Relaxed structures: Ba4SSe3

One point defect at a time was put into Ba4SSe3: Se-on-S antisite; Se vacancy (site 2 of 2); Ba vacancy (next to 3 S and 3 Se). The perfect cell has 32 atoms. Its lattice was held, and the atoms relaxed.

Ba4SSe3 (R-3m), relaxed in r2SCAN+rVV10:
{"group": "R-3m", "cell": {"a": 4.633, "c": 45.416}, "sites": [["Ba", "6c", 0, 0, 0.127], ["Ba", "6c", 0, 0, 0.3757], ["S", "3b", 0, 0, 0.5], ["Se", "3a", 0, 0, 0], ["Se", "6c", 0, 0, 0.2487]]}

A neutral Se-on-S antisite in Ba4SSe3 (R-3m), 32-atom cell, relaxed in r2SCAN:
{"group": "R-3m", "cell": {"a": 9.319, "c": 45.674}, "sites": [["Ba", "6c", 0, 0, 0.127], ["Ba", "6c", 0, 0, 0.3757], ["Ba", "18h", 0.0007, 0.5003, 0.6246], ["Ba", "18h", 0.0043, 0.5021, 0.8737], ["S", "9d", 0, 0.5, 0.5], ["Se", "3a", 0, 0, 0], ["Se", "3b", 0, 0, 0.5], ["Se", "6c", 0, 0, 0.2494], ["Se", "9e", 0, 0.5, 0], ["Se", "18h", 0.0006, 0.5003, 0.7511]]}

A neutral Se-on-S antisite in Ba4SSe3 (R-3m), 32-atom cell, relaxed in PBEsol:
{"group": "R-3m", "cell": {"a": 9.181, "c": 45.007}, "sites": [["Ba", "6c", 0, 0, 0.1271], ["Ba", "6c", 0, 0, 0.3757], ["Ba", "18h", 0.0007, 0.5004, 0.6246], ["Ba", "18h", 0.0045, 0.5022, 0.8736], ["S", "9d", 0, 0.5, 0.5], ["Se", "3a", 0, 0, 0], ["Se", "3b", 0, 0, 0.5], ["Se", "6c", 0, 0, 0.2495], ["Se", "9e", 0, 0.5, 0], ["Se", "18h", 0.0005, 0.5003, 0.7512]]}

A neutral Se-on-S antisite in Ba4SSe3 (R-3m), 32-atom cell, relaxed in r2SCAN+rVV10:
{"group": "R-3m", "cell": {"a": 9.267, "c": 45.416}, "sites": [["Ba", "6c", 0, 0, 0.1243], ["Ba", "6c", 0, 0, 0.373], ["Ba", "18h", 0.0007, 0.5004, 0.1246], ["Ba", "18h", 0.0044, 0.5022, 0.3736], ["S", "9e", 0, 0.5, 0], ["Se", "3a", 0, 0, 0], ["Se", "3b", 0, 0, 0.5], ["Se", "6c", 0, 0, 0.2505], ["Se", "9d", 0, 0.5, 0.5], ["Se", "18h", 0.0006, 0.5003, 0.2512]]}

A neutral Se vacancy (site 2 of 2) in Ba4SSe3 (R-3m), 32-atom cell, spin-polarized, relaxed in r2SCAN:
{"group": "R3m", "cell": {"a": 9.319, "c": 45.674}, "sites": [["Ba", "3a", 0, 0, 0.1244], ["Ba", "3a", 0, 0, 0.3728], ["Ba", "3a", 0, 0, 0.6268], ["Ba", "3a", 0, 0, 0.8759], ["Ba", "9b", 0.0011, 0.5005, 0.876], ["Ba", "9b", 0.0067, 0.5033, 0.1254], ["Ba", "9b", 0.1672, 0.3345, 0.96], ["Ba", "9b", 0.1701, 0.3402, 0.7051], ["S", "3a", 0, 0, 0.0005], ["S", "9b", 0.1679, 0.3357, 0.3341], ["Se", "3a", 0, 0, 0.2513], ["Se", "3a", 0, 0, 0.4998], ["Se", "9b", 0.0019, 0.5009, 0.4994], ["Se", "9b", 0.1667, 0.3334, 0.082], ["Se", "9b", 0.1667, 0.3334, 0.5847]]}

A neutral Se vacancy (site 2 of 2) in Ba4SSe3 (R-3m), 32-atom cell, spin-polarized, relaxed in PBEsol:
{"group": "R3m", "cell": {"a": 9.181, "c": 45.007}, "sites": [["Ba", "3a", 0, 0, 0.1241], ["Ba", "3a", 0, 0, 0.3731], ["Ba", "3a", 0, 0, 0.6273], ["Ba", "3a", 0, 0, 0.8756], ["Ba", "9b", 0.0013, 0.5007, 0.3733], ["Ba", "9b", 0.0075, 0.5037, 0.6283], ["Ba", "9b", 0.1673, 0.3345, 0.4573], ["Ba", "9b", 0.1703, 0.3405, 0.2079], ["S", "3a", 0, 0, 0.9995], ["S", "9b", 0.0026, 0.5013, 0.9992], ["Se", "3a", 0, 0, 0.5002], ["Se", "3a", 0, 0, 0.7486], ["Se", "9b", 0.0001, 0.5001, 0.2513], ["Se", "9b", 0.0001, 0.5001, 0.7487], ["Se", "9b", 0.1677, 0.3353, 0.834]]}

A neutral Se vacancy (site 2 of 2) in Ba4SSe3 (R-3m), 32-atom cell, spin-polarized, relaxed in r2SCAN+rVV10:
{"group": "R3m", "cell": {"a": 9.267, "c": 45.416}, "sites": [["Ba", "3a", 0, 0, 0.1244], ["Ba", "3a", 0, 0, 0.3728], ["Ba", "3a", 0, 0, 0.6268], ["Ba", "3a", 0, 0, 0.8759], ["Ba", "9b", 0.001, 0.5005, 0.876], ["Ba", "9b", 0.0061, 0.503, 0.1253], ["Ba", "9b", 0.1672, 0.3344, 0.96], ["Ba", "9b", 0.1698, 0.3397, 0.7052], ["S", "3a", 0, 0, 0.0005], ["S", "9b", 0.1679, 0.3357, 0.334], ["Se", "3a", 0, 0, 0.2513], ["Se", "3a", 0, 0, 0.4997], ["Se", "9b", 0.0019, 0.5009, 0.4994], ["Se", "9b", 0.1667, 0.3334, 0.082], ["Se", "9b", 0.1667, 0.3334, 0.5847]]}

A neutral Ba vacancy (next to 3 S and 3 Se) in Ba4SSe3 (R-3m), 32-atom cell, spin-polarized, relaxed in r2SCAN:
{"group": "R3m", "cell": {"a": 9.319, "c": 45.674}, "sites": [["Ba", "3a", 0, 0, 0.1239], ["Ba", "3a", 0, 0, 0.3749], ["Ba", "3a", 0, 0, 0.8735], ["Ba", "9b", 0.0003, 0.5002, 0.1238], ["Ba", "9b", 0.0062, 0.5031, 0.3708], ["Ba", "9b", 0.1678, 0.3357, 0.21], ["Ba", "9b", 0.1685, 0.3369, 0.9612], ["S", "3a", 0, 0, 0.9998], ["S", "9b", 0.0206, 0.5103, 0.0025], ["Se", "3a", 0, 0, 0.2509], ["Se", "3a", 0, 0, 0.5], ["Se", "3a", 0, 0, 0.7487], ["Se", "9b", 0.0047, 0.5023, 0.7492], ["Se", "9b", 0.1676, 0.3352, 0.8331], ["Se", "9b", 0.1746, 0.3492, 0.583]]}

A neutral Ba vacancy (next to 3 S and 3 Se) in Ba4SSe3 (R-3m), 32-atom cell, spin-polarized, relaxed in PBEsol:
{"group": "R3m", "cell": {"a": 9.181, "c": 45.007}, "sites": [["Ba", "3a", 0, 0, 0.1264], ["Ba", "3a", 0, 0, 0.6252], ["Ba", "3a", 0, 0, 0.8761], ["Ba", "9b", 0.0031, 0.5016, 0.3722], ["Ba", "9b", 0.0032, 0.5016, 0.123], ["Ba", "9b", 0.1668, 0.3336, 0.2095], ["Ba", "9b", 0.17, 0.3399, 0.9628], ["S", "3a", 0, 0, 0.0002], ["S", "9b", 0.1772, 0.3544, 0.3307], ["Se", "3a", 0, 0, 0.2513], ["Se", "3a", 0, 0, 0.5], ["Se", "3a", 0, 0, 0.7491], ["Se", "9b", 0.0029, 0.5014, 0.5003], ["Se", "9b", 0.0172, 0.5086, 0.7504], ["Se", "9b", 0.1694, 0.3388, 0.584]]}

A neutral Ba vacancy (next to 3 S and 3 Se) in Ba4SSe3 (R-3m), 32-atom cell, spin-polarized, relaxed in r2SCAN+rVV10:
{"group": "R3m", "cell": {"a": 9.267, "c": 45.416}, "sites": [["Ba", "3a", 0, 0, 0.124], ["Ba", "3a", 0, 0, 0.3748], ["Ba", "3a", 0, 0, 0.8737], ["Ba", "9b", 0.0002, 0.5001, 0.1238], ["Ba", "9b", 0.0061, 0.503, 0.3707], ["Ba", "9b", 0.1679, 0.3358, 0.2101], ["Ba", "9b", 0.1684, 0.3367, 0.9612], ["S", "3a", 0, 0, 0.9998], ["S", "9b", 0.0198, 0.5099, 0.0023], ["Se", "3a", 0, 0, 0.2509], ["Se", "3a", 0, 0, 0.5], ["Se", "3a", 0, 0, 0.7487], ["Se", "9b", 0.0048, 0.5024, 0.7491], ["Se", "9b", 0.1675, 0.335, 0.8332], ["Se", "9b", 0.1738, 0.3476, 0.5833]]}
